Relaxed structures from a DFT study of these cases:
- MoCl5 adsorbed on a full inhibitor layer of hexanethiol (bound by HexSH + OH* → C6H13S* + H2O; 4.5 per nm²) on amorphous Al2O3 with 7.2 OH per nm²
- the reaction [C6H13S]* + MoCl5 → Cl* + [C6H13S]MoCl4 at a full inhibitor layer of hexanethiol (bound by HexSH + OH* → C6H13S* + H2O; 4.5 per nm²) on amorphous Al2O3 with 7.2 OH per nm²
- the reaction MoCl5 → MoCl4* + Cl* at a full inhibitor layer of hexanethiol (bound by HexSH + OH* → C6H13S* + H2O; 4.5 per nm²) on amorphous Al2O3 with 7.2 OH per nm²
- the reaction O-H* + MoCl5 → O-MoCl4* + HCl at a full inhibitor layer of hexanethiol (bound by HexSH + OH* → C6H13S* + H2O; 4.5 per nm²) on amorphous Al2O3 with 7.2 OH per nm²
- MoCl5 adsorbed on a full inhibitor layer of hexanethiol (bound by HexSH + OH* → C6H13S* + H2O; 4.5 per nm²), less one molecule per cell, on amorphous Al2O3 with 7.2 OH per nm²
- the reaction [C6H13S]* + MoCl5 → Cl* + [C6H13S]MoCl4 at a full inhibitor layer of hexanethiol (bound by HexSH + OH* → C6H13S* + H2O; 4.5 per nm²), less one molecule per cell, on amorphous Al2O3 with 7.2 OH per nm²
- the reaction MoCl5 → MoCl4* + Cl* at a full inhibitor layer of hexanethiol (bound by HexSH + OH* → C6H13S* + H2O; 4.5 per nm²), less one molecule per cell, on amorphous Al2O3 with 7.2 OH per nm²
- the reaction O-H* + MoCl5 → O-MoCl4* + HCl at a full inhibitor layer of hexanethiol (bound by HexSH + OH* → C6H13S* + H2O; 4.5 per nm²), less one molecule per cell, on amorphous Al2O3 with 7.2 OH per nm²

They can include metastable forms and reference structures, such as a clean host or a free molecule. Learned potentials proposed many of the starting structures, and made any amorphous part.

A slab (Al36C30H74O56S5), relaxed in r2SCAN+rVV10 with the first 52 atoms held:
201
Lattice="10.3634 0 0 -0.0736 10.699 0 0 0 32.5" pbc="T T F"
H 0.559 4.656 6
H 9.607 0.713 6.199
H 5.632 10.403 6.731
O 0.467 5.129 6.829
O 9.748 10.666 6.761
H 9.216 6.821 7.071
O 5.081 10.394 7.52
H 5.85 3.325 7.611
H 1.074 0.032 7.696
O 8.667 6.339 7.703
O 9.895 2.857 7.856
O 7.309 9.059 7.923
O 7.394 1.112 8.008
O 5.21 2.731 8.013
O 2.407 3.369 8.13
Al 9.449 4.684 8.081
Al 1.776 5.05 8.104
O 2.843 6.349 8.106
Al 8.641 10.293 8.097
O 1.708 0.529 8.281
Al 1.059 2.227 8.485
Al 5.694 1.061 8.626
O 7.882 4.029 8.639
O 9.609 8.793 8.656
Al 8.473 2.212 8.85
Al 5.698 9.097 8.78
Al 8.071 7.672 8.858
O 3.776 9.044 9.201
Al 3.864 3.176 9.336
O 0.419 4.942 9.326
O 9.387 0.712 9.424
Al 3.141 7.388 9.432
O 4.031 1.361 9.509
O 6.329 7.542 9.528
Al 2.936 10.63 9.5
O 5.972 10.427 9.972
Al 6.879 4.149 10.114
O 0.801 2.328 10.245
O 5.134 4.168 10.174
Al 10.305 8.272 10.16
O 1.593 7.613 10.329
O 9.011 7.104 10.36
O 7.605 2.534 10.503
O 2.728 4.054 10.619
Al 0.226 0.58 10.739
O 4.096 6.629 10.674
Al 0.954 4.024 10.781
O 1.936 10.629 10.955
O 7.274 5.504 11.122
Al 5.875 6.843 11.183
O 9.971 9.604 11.252
Al 4.009 4.947 11.604
Al 8.89 5.912 11.684
Al 5.917 10.131 11.657
O 10.017 4.511 11.89
Al 8.081 1.882 12.061
Al 1.976 7.245 12.062
O 9.759 1.272 12.243
O 6.413 8.49 12.189
O 6.917 0.637 12.579
O 2.46 5.638 12.555
O 5.242 5.977 12.635
O 4.453 10.549 12.626
O 4.559 3.583 12.74
O 0.316 7.44 12.712
Al 2.586 10.407 12.67
Al 10.08 9.098 12.91
O 2.797 8.531 12.99
O 7.753 3.181 13.214
O 2.364 1.423 13.28
O 8.581 5.898 13.431
O 0.91 10.175 13.56
Al 0.531 1.191 13.733
Al 3.544 2.606 13.829
Al 6.075 3.475 13.754
Al 9.455 4.304 13.785
Al 7.029 8.533 13.938
Al 5.578 0.416 14.024
O 8.795 8.543 13.96
H 8.559 0.649 14.077
O 0.225 2.9 14.136
Al 2.178 5.304 14.284
Al 5.186 6.201 14.353
Al 9.716 6.91 14.435
O 5.188 2.045 14.487
O 0.452 5.463 14.522
H 1.085 3.238 14.55
O 9.21 0.736 14.795
O 2.613 3.718 14.757
Al 2.908 8.192 14.751
O 6.753 10.124 14.811
O 3.455 6.497 14.869
O 6.099 7.508 14.911
O 6.092 4.779 14.956
S 3.782 10.13 15.448
O 8.727 3.97 15.516
O 8.648 6.576 15.935
S 0.957 8.129 15.942
Al 9.128 2.342 16.015
Al 7.511 5.162 16.026
Al 7.811 10.672 16.122
H 8.484 7.328 16.544
S 0.738 1.453 16.712
O 7.767 1.561 16.725
H 0.571 5.963 16.908
H 2.284 6.393 17.008
H 2.878 2.398 17.125
C 1.267 6.766 17.154
C 3.931 10.195 17.269
H 4.711 0.309 17.464
H 1.644 3.593 17.455
H 5.339 8.573 17.492
C 1.909 2.546 17.606
H 2.946 10.497 17.631
H 3.66 8.107 17.705
S 8.035 9.129 17.676
C 4.387 8.901 17.916
S 6.757 5.03 18.091
H 9.167 4.786 18.259
H 10.217 9.808 18.436
C 1.076 7.229 18.583
H 9.095 0.37 18.702
H 0.034 7.527 18.729
H 1.686 8.117 18.78
C 9.206 9.998 18.798
C 8.394 5.195 18.917
H 8.608 6.261 19.05
C 1.978 2.17 19.081
H 1.911 1.08 19.173
H 4.124 2.271 19.184
H 0.887 5.216 19.339
H 2.509 5.87 19.426
C 4.513 9.085 19.427
H 1.1 2.566 19.607
C 1.452 6.128 19.566
H 5.231 9.891 19.621
H 3.334 3.73 19.731
C 3.263 2.637 19.756
H 4.337 6.975 19.778
H 3.549 9.426 19.834
H 5.975 7.567 19.859
H 8.124 3.443 20.131
C 4.945 7.81 20.144
C 9.043 9.557 20.241
C 8.434 4.486 20.26
H 9.01 8.462 20.305
H 9.477 4.467 20.601
H 8.085 9.915 20.629
H 0.776 9.698 20.68
H 10.326 0.473 21.002
H 6.528 5.106 21.048
C 1.213 6.534 21.012
C 10.196 10.08 21.092
H 3.279 1.051 21.209
C 3.37 2.146 21.193
H 0.141 6.715 21.166
H 1.712 7.493 21.204
H 5.515 2.13 21.325
C 7.586 5.156 21.332
H 7.838 6.225 21.372
C 4.82 7.884 21.665
H 2.521 2.525 21.776
H 4.783 3.642 21.812
H 1.189 4.554 21.849
C 4.667 2.553 21.877
H 2.767 5.317 21.858
H 3.789 8.153 21.925
H 5.648 9.882 21.943
C 1.701 5.508 22.025
H 4.989 6.887 22.084
H 6.819 8.576 22.13
C 5.783 8.866 22.322
H 9.948 8.613 22.649
C 10.101 9.697 22.562
H 7.552 3.474 22.677
C 7.794 4.544 22.71
H 1.853 9.591 22.906
H 8.86 4.603 22.968
H 9.217 10.168 23.009
H 1.235 0.466 23.231
C 4.718 2.116 23.334
C 0.982 10.09 23.35
H 4.6 1.032 23.422
H 5.641 8.897 23.404
C 1.477 5.961 23.461
H 5.91 5.07 23.599
H 0.418 6.165 23.643
H 2.028 6.884 23.665
H 5.662 2.389 23.808
C 6.977 5.216 23.805
H 7.149 6.299 23.767
H 3.912 2.582 23.908
H 1.803 5.21 24.183
C 0.888 9.743 24.829
H 0.721 8.672 24.968
C 7.309 4.696 25.197
H 7.152 3.617 25.263
H 0.056 10.271 25.302
H 8.356 4.889 25.445
H 1.8 10.012 25.363
H 6.692 5.168 25.962

A slab (Al36C30Cl5H74MoO56S5, net moment 1 μB), relaxed in r2SCAN+rVV10 with the first 52 atoms held:
207
Lattice="10.3634 0 0 -0.0736 10.699 0 0 0 35" pbc="T T F"
H 0.559 4.656 6
H 9.607 0.713 6.199
H 5.632 10.403 6.731
O 0.467 5.129 6.829
O 9.748 10.666 6.761
H 9.216 6.821 7.071
O 5.081 10.394 7.52
H 5.85 3.325 7.611
H 1.074 0.032 7.696
O 8.667 6.339 7.703
O 9.895 2.857 7.856
O 7.309 9.059 7.923
O 7.394 1.112 8.008
O 5.21 2.731 8.013
O 2.407 3.369 8.13
Al 9.449 4.684 8.081
Al 1.776 5.05 8.104
O 2.843 6.349 8.106
Al 8.641 10.293 8.097
O 1.708 0.529 8.281
Al 1.059 2.227 8.485
Al 5.694 1.061 8.626
O 7.882 4.029 8.639
O 9.609 8.793 8.656
Al 8.473 2.212 8.85
Al 5.698 9.097 8.78
Al 8.071 7.672 8.858
O 3.776 9.044 9.201
Al 3.864 3.176 9.336
O 0.419 4.942 9.326
O 9.387 0.712 9.424
Al 3.141 7.388 9.432
O 4.031 1.361 9.509
O 6.329 7.542 9.528
Al 2.936 10.63 9.5
O 5.972 10.427 9.972
Al 6.879 4.149 10.114
O 0.801 2.328 10.245
O 5.134 4.168 10.174
Al 10.305 8.272 10.16
O 1.593 7.613 10.329
O 9.011 7.104 10.36
O 7.605 2.534 10.503
O 2.728 4.054 10.619
Al 0.226 0.58 10.739
O 4.096 6.629 10.674
Al 0.954 4.024 10.781
O 1.936 10.629 10.955
O 7.274 5.504 11.122
Al 5.875 6.843 11.183
O 9.971 9.604 11.252
Al 4.009 4.947 11.604
Al 5.888 10.085 11.645
Al 8.882 5.926 11.693
O 10.026 4.545 11.879
Al 8.078 1.796 12.038
Al 1.95 7.239 12.06
O 6.414 8.477 12.229
O 9.771 1.256 12.26
O 6.902 0.565 12.548
O 2.469 5.646 12.56
O 5.25 5.977 12.637
O 4.442 10.51 12.631
O 4.556 3.588 12.717
O 0.292 7.458 12.705
Al 2.572 10.401 12.681
Al 10.062 9.135 12.911
O 2.758 8.528 12.98
O 7.727 3.081 13.196
O 2.407 1.395 13.314
O 8.606 5.884 13.452
O 0.875 10.202 13.589
Al 6.078 3.476 13.698
Al 0.545 1.234 13.803
Al 3.574 2.593 13.816
Al 9.582 4.334 13.761
Al 5.623 0.399 13.982
O 0.39 2.986 14.001
Al 7.055 8.611 14.001
O 8.807 8.565 13.975
Al 2.236 5.31 14.296
Al 5.228 6.225 14.348
H 8.438 1.85 14.351
O 5.223 2.024 14.405
H 1.254 3.283 14.446
Al 9.76 6.943 14.413
O 0.508 5.504 14.514
Al 2.907 8.165 14.729
O 2.69 3.728 14.77
O 9.014 1.252 14.887
O 6.127 4.776 14.923
O 3.505 6.495 14.875
O 6.201 7.483 14.94
O 6.815 10.234 14.907
O 8.746 3.945 15.395
S 3.939 9.963 15.457
Al 7.599 5.186 15.862
O 8.681 6.601 15.929
S 0.981 8.143 15.927
Al 8.016 0.295 16.073
Al 9.469 2.688 16.427
S 0.786 1.152 16.45
H 8.475 7.401 16.456
H 1.466 5.868 16.681
H 3.047 1.489 16.822
O 7.99 1.818 17.15
Cl 5.152 2.614 17.175
C 1.112 6.777 17.16
C 3.972 9.795 17.275
C 2.194 1.803 17.415
H 2.159 2.889 17.374
H 0.078 6.581 17.423
S 8.455 9.314 17.39
H 2.919 9.657 17.526
H 4.345 0.082 17.627
H 4.638 7.741 17.6
H 5.881 8.942 17.813
Cl 10.242 3.987 17.952
C 4.823 8.75 17.979
S 6.975 4.919 18.108
H 2.98 7.198 18.071
H 0.247 9.901 18.225
H 8.833 6.351 18.419
C 1.941 7.097 18.377
Mo 6.885 2.495 18.708
C 9.621 9.868 18.681
C 2.37 1.305 18.85
H 1.631 8.06 18.796
H 2.249 0.22 18.894
H 9.413 0.182 18.968
H 2.135 5.049 19.004
H 3.426 1.5 19.086
C 8.008 6.099 19.08
Cl 6.58 0.307 19.217
H 7.363 6.975 19.171
C 1.849 6.008 19.447
H 9.884 7.931 19.53
C 4.451 8.9 19.466
H 3.481 8.443 19.642
H 4.29 9.964 19.659
H 0.808 5.893 19.765
H 0.498 1.604 19.878
H 1.519 3.012 19.859
C 9.573 8.925 19.862
C 1.539 1.924 19.96
H 8.544 8.832 20.223
Cl 8.524 2.444 20.33
Cl 5.305 3.085 20.317
H 9.201 4.801 20.29
H 3.777 6.243 20.343
H 6.448 8.67 20.267
C 8.565 5.673 20.424
C 5.422 8.4 20.528
H 5.399 7.309 20.598
C 2.73 6.27 20.658
H 9.232 6.485 20.722
H 1.138 9.462 20.66
H 2.547 7.279 21.049
C 0.102 9.375 21.009
C 2.092 1.568 21.337
H 6.881 4.657 21.317
H 10.163 10.38 21.324
H 2.264 0.487 21.415
H 3.083 2.025 21.444
H 2.686 4.26 21.408
C 7.595 5.443 21.569
H 7.011 6.35 21.747
C 2.54 5.274 21.79
H 5.114 10.116 21.766
H 0.395 7.432 21.888
C 5.075 9.026 21.878
H 1.504 5.322 22.149
H 4.034 8.786 22.122
C 0.042 8.423 22.196
H 0.903 3.061 22.327
H 0.277 1.442 22.498
C 1.207 2.022 22.492
H 9.358 8.289 22.498
H 9.008 4.212 22.617
H 4.541 5.399 22.603
C 8.339 5.052 22.841
H 7.028 8.815 22.794
C 3.508 5.533 22.937
C 5.981 8.601 23.024
H 1.9 9.013 23.102
H 8.985 5.88 23.16
H 5.895 7.532 23.226
H 3.41 6.557 23.31
C 0.852 8.881 23.399
H 6.772 3.834 23.657
H 0.501 9.869 23.716
C 1.908 1.9 23.838
H 3.339 4.857 23.776
H 2.807 2.52 23.861
H 5.73 9.133 23.944
H 2.221 0.869 24.026
C 7.42 4.655 23.988
H 6.753 5.49 24.231
H 1.104 6.907 24.262
C 0.763 7.902 24.562
H 1.264 2.211 24.664
H 10.094 7.804 24.908
H 8.841 3.38 25.009
C 8.195 4.234 25.229
H 1.37 8.222 25.409
H 8.834 5.046 25.584
H 7.531 3.95 26.047

A slab (Al36C30Cl5H74MoO56S5, net moment 1 μB), relaxed in r2SCAN+rVV10 with the first 52 atoms held:
207
Lattice="10.3634 0 0 -0.0736 10.699 0 0 0 35" pbc="T T F"
H 0.559 4.656 6
H 9.607 0.713 6.199
H 5.632 10.403 6.731
O 0.467 5.129 6.829
O 9.748 10.666 6.761
H 9.216 6.821 7.071
O 5.081 10.394 7.52
H 5.85 3.325 7.611
H 1.074 0.032 7.696
O 8.667 6.339 7.703
O 9.895 2.857 7.856
O 7.309 9.059 7.923
O 7.394 1.112 8.008
O 5.21 2.731 8.013
O 2.407 3.369 8.13
Al 9.449 4.684 8.081
Al 1.776 5.05 8.104
O 2.843 6.349 8.106
Al 8.641 10.293 8.097
O 1.708 0.529 8.281
Al 1.059 2.227 8.485
Al 5.694 1.061 8.626
O 7.882 4.029 8.639
O 9.609 8.793 8.656
Al 8.473 2.212 8.85
Al 5.698 9.097 8.78
Al 8.071 7.672 8.858
O 3.776 9.044 9.201
Al 3.864 3.176 9.336
O 0.419 4.942 9.326
O 9.387 0.712 9.424
Al 3.141 7.388 9.432
O 4.031 1.361 9.509
O 6.329 7.542 9.528
Al 2.936 10.63 9.5
O 5.972 10.427 9.972
Al 6.879 4.149 10.114
O 0.801 2.328 10.245
O 5.134 4.168 10.174
Al 10.305 8.272 10.16
O 1.593 7.613 10.329
O 9.011 7.104 10.36
O 7.605 2.534 10.503
O 2.728 4.054 10.619
Al 0.226 0.58 10.739
O 4.096 6.629 10.674
Al 0.954 4.024 10.781
O 1.936 10.629 10.955
O 7.274 5.504 11.122
Al 5.875 6.843 11.183
O 9.971 9.604 11.252
Al 4.009 4.947 11.604
Al 5.891 10.068 11.648
Al 8.869 5.951 11.722
O 10.033 4.601 11.894
Al 8.079 1.784 12.033
Al 1.962 7.234 12.054
O 9.773 1.261 12.22
O 6.417 8.456 12.266
O 6.895 0.559 12.532
O 2.491 5.647 12.566
O 5.24 5.986 12.619
O 4.447 10.474 12.647
O 4.55 3.566 12.711
O 0.298 7.453 12.708
Al 2.567 10.417 12.69
Al 10.073 9.147 12.905
O 2.755 8.534 12.966
O 7.725 3.07 13.177
O 2.41 1.382 13.346
O 8.601 5.896 13.543
O 0.877 10.204 13.599
Al 6.076 3.406 13.683
Al 0.46 1.22 13.819
Al 3.576 2.577 13.833
Al 9.664 4.345 13.772
O 0.438 2.992 13.903
Al 5.637 0.374 13.971
Al 7.11 8.575 14.019
O 8.853 8.561 13.984
H 8.493 1.817 14.317
Al 2.289 5.305 14.303
Al 5.212 6.16 14.324
O 5.222 1.985 14.412
H 1.256 3.252 14.43
O 0.573 5.521 14.507
Al 9.897 7 14.46
O 9.006 1.061 14.686
Al 2.904 8.207 14.71
O 2.732 3.734 14.796
O 6.107 4.72 14.848
O 3.544 6.538 14.852
O 6.503 7.188 14.899
O 6.789 10.153 14.876
O 8.749 4.084 15.345
Al 7.65 5.568 15.312
S 3.965 9.926 15.538
Al 8.021 0.325 16.03
O 8.903 6.672 15.977
S 1.045 8.192 15.952
S 0.529 1.36 16.444
H 8.682 7.48 16.496
Al 9.278 2.985 16.615
H 1.094 5.925 16.783
O 7.834 1.911 16.966
H 2.634 6.747 17.053
C 1.553 6.848 17.127
H 2.74 1.398 17.215
Cl 4.848 2.649 17.184
S 8.204 9.321 17.401
C 3.687 9.91 17.355
H 1.977 2.946 17.48
H 2.6 9.895 17.46
C 1.841 1.872 17.588
H 4.135 0.181 17.678
S 7.07 4.899 17.828
H 4.065 7.833 17.89
Cl 10.211 4.272 18.06
H 5.424 8.921 18.143
C 4.337 8.842 18.214
H -0.025 9.724 18.39
Mo 6.675 2.704 18.572
C 1.162 7.124 18.565
H 0.097 6.912 18.693
H 7.371 7.074 18.714
C 9.317 9.904 18.723
H 9.254 0.28 18.812
H 1.303 8.182 18.801
C 1.577 1.497 19.036
H 1.577 0.408 19.149
H 1.952 5.227 19.228
C 7.098 6.124 19.179
Cl 6.134 0.545 19.275
H 0.585 1.851 19.33
H 3.053 6.568 19.424
H 6.043 6.181 19.467
C 2.001 6.277 19.523
H 3.62 1.757 19.607
C 3.866 9.109 19.653
H 2.647 3.193 19.787
H 2.846 8.743 19.784
H 3.808 10.19 19.802
C 2.638 2.107 19.937
Cl 8.522 2.431 19.954
H 9.171 8.151 19.963
C 9.02 9.231 20.046
H 8.983 6.096 20.221
Cl 5.47 3.614 20.327
H 7.966 9.39 20.293
C 7.952 5.779 20.392
H 7.991 4.702 20.523
H 5.778 8.856 20.602
H 4.747 7.445 20.707
C 4.743 8.539 20.756
H 0.584 9.668 20.921
C 1.571 6.424 20.977
H 0.589 5.953 21.113
H 9.781 0.164 21.247
H 1.429 7.488 21.21
C 9.885 9.786 21.17
C 2.493 1.811 21.423
H 2.495 0.726 21.589
H 7.453 7.495 21.599
H 1.078 3.421 21.719
H 6.324 6.164 21.723
C 7.39 6.407 21.662
H 2.709 4.768 21.761
H 3.532 6.302 21.841
H 0.372 1.834 21.851
H 3.391 2.19 21.926
C 2.556 5.83 21.977
C 1.264 2.411 22.103
C 4.265 9.002 22.129
H 3.206 8.739 22.244
H 4.309 10.097 22.154
H 9.791 8.048 22.43
C 9.597 9.123 22.508
H 8.089 3.787 22.563
H 8.528 9.222 22.736
H 9.154 6.005 22.85
C 8.064 5.917 22.94
H 6.113 8.717 23.229
H 6.621 4.366 23.319
C 7.711 4.482 23.32
H 5.01 7.347 23.329
C 5.059 8.438 23.298
C 2.095 6.018 23.415
H 1.109 9.621 23.434
C 1.445 2.453 23.615
H 1.142 5.513 23.593
H 1.954 7.08 23.64
C 0.039 9.696 23.665
H 10.26 0.066 23.757
H 7.778 6.581 23.764
H 2.252 3.138 23.888
H 1.714 1.466 23.999
H 0.539 2.775 24.131
H 2.819 5.622 24.129
H 4.678 8.813 24.25
C 8.267 4.107 24.687
H 9.347 4.268 24.726
H 8.077 3.06 24.93
H -0.041 7.924 24.915
C 10.104 8.993 24.982
H 9.048 9.096 25.246
H 7.819 4.721 25.473
H 0.33 9.405 25.803

A slab (Al36C30H74O56S5), relaxed in r2SCAN+rVV10 with the first 52 atoms held:
201
Lattice="10.3634 0 0 -0.0736 10.699 0 0 0 32.5" pbc="T T F"
H 0.559 4.656 6
H 9.607 0.713 6.199
H 5.632 10.403 6.731
O 0.467 5.129 6.829
O 9.748 10.666 6.761
H 9.216 6.821 7.071
O 5.081 10.394 7.52
H 5.85 3.325 7.611
H 1.074 0.032 7.696
O 8.667 6.339 7.703
O 9.895 2.857 7.856
O 7.309 9.059 7.923
O 7.394 1.112 8.008
O 5.21 2.731 8.013
O 2.407 3.369 8.13
Al 9.449 4.684 8.081
Al 1.776 5.05 8.104
O 2.843 6.349 8.106
Al 8.641 10.293 8.097
O 1.708 0.529 8.281
Al 1.059 2.227 8.485
Al 5.694 1.061 8.626
O 7.882 4.029 8.639
O 9.609 8.793 8.656
Al 8.473 2.212 8.85
Al 5.698 9.097 8.78
Al 8.071 7.672 8.858
O 3.776 9.044 9.201
Al 3.864 3.176 9.336
O 0.419 4.942 9.326
O 9.387 0.712 9.424
Al 3.141 7.388 9.432
O 4.031 1.361 9.509
O 6.329 7.542 9.528
Al 2.936 10.63 9.5
O 5.972 10.427 9.972
Al 6.879 4.149 10.114
O 0.801 2.328 10.245
O 5.134 4.168 10.174
Al 10.305 8.272 10.16
O 1.593 7.613 10.329
O 9.011 7.104 10.36
O 7.605 2.534 10.503
O 2.728 4.054 10.619
Al 0.226 0.58 10.739
O 4.096 6.629 10.674
Al 0.954 4.024 10.781
O 1.936 10.629 10.955
O 7.274 5.504 11.122
Al 5.875 6.843 11.183
O 9.971 9.604 11.252
Al 4.009 4.947 11.604
Al 8.884 5.914 11.711
Al 5.901 10.125 11.655
O 10.038 4.54 11.921
Al 8.072 1.871 12.085
Al 2.016 7.244 12.052
O 6.405 8.476 12.219
O 9.746 1.254 12.264
O 6.873 0.657 12.538
O 2.495 5.644 12.577
O 5.23 6.01 12.624
O 4.451 10.542 12.631
O 4.563 3.585 12.719
O 0.363 7.447 12.72
Al 2.6 10.436 12.665
Al 10.124 9.117 12.892
O 2.827 8.537 12.973
O 7.751 3.201 13.186
O 2.364 1.429 13.325
O 8.602 5.943 13.495
O 0.955 10.182 13.522
Al 0.47 1.185 13.741
Al 6.08 3.434 13.746
Al 3.56 2.61 13.823
Al 9.498 4.28 13.846
Al 7.118 8.517 13.92
O 8.863 8.562 13.931
Al 5.648 0.423 13.998
O 0.291 2.905 14.176
Al 2.227 5.311 14.307
Al 5.147 6.173 14.323
Al 9.858 6.973 14.421
O 5.172 2.024 14.455
H 1.149 3.241 14.561
O 0.518 5.495 14.558
Al 2.899 8.238 14.729
O 6.842 10.09 14.73
O 2.697 3.744 14.798
O 6.012 4.754 14.904
O 3.486 6.556 14.891
O 6.441 7.219 14.893
O 9.697 0.657 15.182
O 8.602 4.248 15.411
Al 7.506 5.696 15.503
S 3.942 10.057 15.457
Al 8.054 0.188 15.875
H 10.003 1.222 15.944
S 0.993 8.303 15.91
O 8.861 6.796 15.967
O 7.388 1.702 16.331
H 8.686 7.604 16.501
Al 8.187 3.167 16.713
H 1.234 3.927 16.825
H 0.53 6.283 17.108
H 2.262 6.623 17.135
C 1.271 7.068 17.252
C 4.141 10.074 17.272
H 5 0.116 17.446
H 2.669 2.082 17.431
H 5.452 8.382 17.461
S 7.978 9.358 17.528
S 6.913 4.898 17.708
H 3.749 7.994 17.709
H 3.204 10.457 17.682
S 9.994 2.398 17.83
C 1.091 3.495 17.815
C 4.521 8.747 17.901
H 3.778 4.261 17.962
C 2.314 2.702 18.263
H 0.901 4.308 18.517
H 9.184 5.259 18.474
H 5.133 2.273 18.553
C 1.126 7.727 18.617
H 1.688 8.667 18.64
H 9.928 10.19 18.694
C 3.437 3.6 18.769
H 0.075 7.989 18.77
C 8.199 5.38 18.931
C 8.859 10.168 18.91
H 8.596 0.504 18.951
H 2.008 2.019 19.062
H 8.064 6.442 19.15
C 4.635 2.85 19.343
C 4.694 8.951 19.402
H 2.66 6.541 19.527
H 3.031 4.25 19.555
H 5.343 9.822 19.557
H 5.37 3.593 19.662
H 1.055 5.87 19.693
C 1.616 6.808 19.726
H 6.302 7.581 19.753
H 3.726 9.213 19.848
H 7.916 3.472 19.862
H 4.723 6.853 19.948
C 5.296 7.767 20.145
H 3.8 1.041 20.195
C 8.06 4.511 20.175
H 8.818 8.434 20.207
C 8.588 9.505 20.247
C 4.323 1.943 20.529
H 10.154 4.277 20.487
H 7.521 9.582 20.479
H 6.328 1.108 20.596
H 7.154 4.803 20.714
C 9.281 4.56 21.084
C 1.502 7.382 21.129
H 0.113 10.007 21.143
H 3.636 2.456 21.215
H 2.05 8.331 21.192
H 9.338 0.558 21.289
C 5.593 1.55 21.277
H 0.454 7.624 21.345
C 9.411 10.172 21.343
H 9.456 5.586 21.438
C 5.367 8.018 21.647
H 6.065 2.429 21.727
H 5.895 8.961 21.827
H 8.862 2.623 21.895
H 3.075 6.187 21.972
H 4.353 8.164 22.036
H 5.396 0.83 22.074
H 1.484 5.473 22.112
H 7.088 6.771 22.06
C 2.027 6.422 22.189
C 9.179 3.604 22.271
H 5.543 5.944 22.256
C 6.059 6.898 22.406
H 10.175 3.451 22.706
C 9.073 9.688 22.745
H 9.111 8.591 22.78
H 7.232 4.241 22.953
H 8.036 9.96 22.985
C 8.223 4.043 23.373
H 6.094 7.092 23.48
C 1.9 6.974 23.602
H 0.668 9.937 23.584
H 10.081 0.653 23.729
H 2.454 7.91 23.709
H 8.569 4.996 23.792
H 0.855 7.186 23.844
C 10.007 10.259 23.805
H 7.704 2.063 24.079
H 2.281 6.274 24.346
C 8.107 3 24.475
H 9.084 2.777 24.912
C 9.626 9.841 25.217
H 7.45 3.331 25.28
H 9.631 8.752 25.317
H 8.621 10.189 25.469
H -0.049 10.246 25.961
